Relaxed structures: P21/c LaTaO4(001) on P42/mnm NiF2(100)

1 cell of LaTaO4(001) on 3 of NiF2(100), with [010] along [01-1]; the film is strained by +3.2% and −3.1% in the plane and +0.5% along its normal. The learned potential PET-MAD placed the film on the substrate, for up to three pairs of terminations. DFT then relaxed up to 6 Å on each side of the interface, with the rest of the substrate held and the rest of the film rigid, and the same atoms of each slab alone.

The interface (48 F, 10 La, 24 Ni, 40 O and 10 Ta atoms), relaxed in r2SCAN+rVV10:
132
Lattice="3.0578 4.6184 0 -6.1155 4.6184 0 0 0 50.4" pbc="T T F"
F -0.001 1.661 6.742
F -3.059 6.28 6.742
F -0.001 6.279 6.742
Ni -1.53 2.248 7.719
Ni -4.587 6.866 7.719
Ni -1.53 6.866 7.719
F -3.059 3.317 8.569
F -0.001 3.317 8.569
F -3.059 7.935 8.569
F -4.588 5.562 9.16
F -1.53 5.562 9.16
F 1.528 5.562 9.16
Ni -0.001 0.002 10.04
Ni -3.059 4.62 10.04
Ni -0.001 4.62 10.04
F -4.588 3.695 10.926
F -1.53 3.695 10.926
F 1.528 3.695 10.926
F 0 1.394 11.435
F -3.057 6.013 11.435
F 0 6.013 11.435
Ni -1.529 2.309 12.328
Ni 1.529 2.309 12.328
Ni -1.529 6.928 12.328
F -3.058 3.22 13.239
F 0 3.22 13.239
F -3.058 7.839 13.239
F -4.587 5.529 13.726
F -1.529 5.529 13.726
F 1.529 5.529 13.726
Ni 0 0 14.637
Ni -3.058 4.618 14.637
Ni 0 4.618 14.637
F -4.587 3.707 15.548
F -1.529 3.707 15.548
F 1.529 3.707 15.548
F 0 1.398 16.035
F -3.058 6.017 16.035
F 0 6.017 16.035
Ni -1.529 2.309 16.946
Ni 1.529 2.309 16.946
Ni -1.529 6.928 16.946
F -3.058 3.22 17.857
F 0 3.22 17.857
F -3.058 7.839 17.857
F -4.587 5.529 18.344
F -1.529 5.529 18.344
F 1.529 5.529 18.344
Ni 0 0 19.255
Ni -3.058 4.618 19.255
Ni 0 4.618 19.255
F -4.601 3.692 20.122
F -1.533 3.655 20.095
F 1.549 3.679 20.152
F -0.001 1.372 20.686
F -3.057 5.99 20.703
F -0.004 5.979 20.711
Ni -1.544 6.986 21.546
Ni -1.519 2.322 21.568
Ni 1.522 2.304 21.6
F -3.059 3.381 22.287
F -0.001 3.4 22.281
F -3.065 7.785 22.642
F -1.54 5.739 23.046
F -4.647 5.62 23.069
F -1.474 1.152 23.212
Ni -3.106 4.697 23.75
Ni 0.019 4.694 23.768
F -1.56 3.653 24.41
F 1.126 3.25 24.646
Ni -3.064 7.582 24.669
F -4.1 3.277 24.77
O 0.094 5.564 25.505
La -0.683 1.817 25.61
O -3.489 5.827 25.583
O -2.814 8.896 26.176
Ta -3.871 4.274 26.664
O -2.027 3.978 27.024
Ta -0.387 5.228 27.276
O 0.268 3.28 27.419
O -1.231 7.063 27.359
O 1.394 5.684 27.774
La -3.693 7.665 28.072
O -4.14 5.169 28.325
O -0.925 5.218 29.268
La -1.313 2.737 29.453
O 2.897 4.396 29.888
O 0.931 2.273 30.104
O -3.72 3.244 30.401
Ta -4.551 5.025 30.378
O -2.949 6.042 31.033
Ta -1.013 5.929 31.135
O 0.964 6.002 31.333
O -0.847 4.06 31.589
La 1.75 3.756 31.873
O -5.155 4.799 32.24
O -1.098 6.446 33.044
La -1.889 2.865 33.407
O 0.699 2.567 33.694
O 1.951 5.239 33.942
Ta -5.24 5.314 34.14
O -3.308 5.206 34.251
O -2.529 8.047 34.852
Ta -1.729 6.252 34.965
O -1.099 4.346 35.191
O 0.037 6.79 35.425
La 1.142 3.895 35.774
O 0.878 1.386 36.083
O -2.256 6.179 36.884
La -2.525 3.672 37.19
O 1.645 5.391 37.541
O -0.284 3.218 37.769
Ta 0.353 1.314 37.995
O -4.963 4.136 38.116
Ta -2.247 6.851 38.731
O -4.17 7.014 38.694
O -0.283 6.939 39.001
O -2.109 5.021 39.296
La 0.558 4.696 39.55
O -0.277 1.116 39.887
O -2.313 7.506 40.67
La -3.073 3.767 41.172
O -0.542 3.498 41.359
O 0.7 6.089 41.622
O -4.561 6.101 41.926
Ta -0.356 1.625 41.974
Ta -2.875 7.174 42.407
O 2.267 4.245 42.688
O -2.282 5.32 42.773
O -1.283 7.673 43.176
La -0.148 4.771 43.331
O -0.517 2.395 43.662

The strained slab of P21/c LaTaO4(001) alone (10 La, 40 O and 10 Ta atoms), relaxed in r2SCAN+rVV10:
60
Lattice="3.0578 4.6184 0 -6.1155 4.6184 0 0 0 32" pbc="T T F"
O 0.291 5.563 6.887
La -0.62 1.861 7.283
O -4.208 6.258 7.482
O -2.8 8.962 7.689
O -2.102 4.277 7.799
Ta -3.972 4.521 8.168
Ta -0.448 5.364 8.573
O -1.212 7.166 8.698
O 0.048 3.407 8.934
O 1.34 5.783 9.227
La -3.792 7.703 9.447
O -3.878 5.152 9.915
O -0.981 5.282 10.688
La -1.351 2.815 10.963
O -3.187 9.003 11.307
O 0.904 2.277 11.542
O -3.71 3.255 11.933
Ta -4.55 5.035 11.859
O -2.957 6.054 12.49
Ta -1.021 5.941 12.592
O 0.956 6.014 12.79
O -0.855 4.072 13.046
La 1.742 3.768 13.33
O -5.163 4.811 13.696
O -1.106 6.458 14.501
La -1.897 2.877 14.864
O 0.691 2.579 15.15
O 1.943 5.251 15.398
Ta -5.248 5.326 15.596
O -3.316 5.218 15.707
O -2.538 8.059 16.309
Ta -1.737 6.264 16.421
O -1.107 4.358 16.648
O 0.029 6.802 16.881
La 1.134 3.907 17.23
O 0.87 1.398 17.54
O -2.264 6.191 18.34
La -2.533 3.684 18.646
O 1.637 5.403 18.998
O -0.293 3.231 19.225
Ta 0.345 1.326 19.451
O -4.971 4.148 19.572
Ta -2.255 6.863 20.188
O -4.178 7.027 20.151
O -0.291 6.951 20.458
O -2.117 5.033 20.752
La 0.55 4.708 21.006
O -0.285 1.128 21.343
O -2.322 7.518 22.126
La -3.081 3.779 22.628
O -0.55 3.51 22.815
O 0.692 6.101 23.078
Ta -0.365 1.637 23.431
O -4.569 6.113 23.383
Ta -2.884 7.187 23.863
O 2.259 4.257 24.145
O -2.29 5.332 24.23
O -1.291 7.686 24.632
La -0.156 4.783 24.788
O -0.525 2.408 25.119
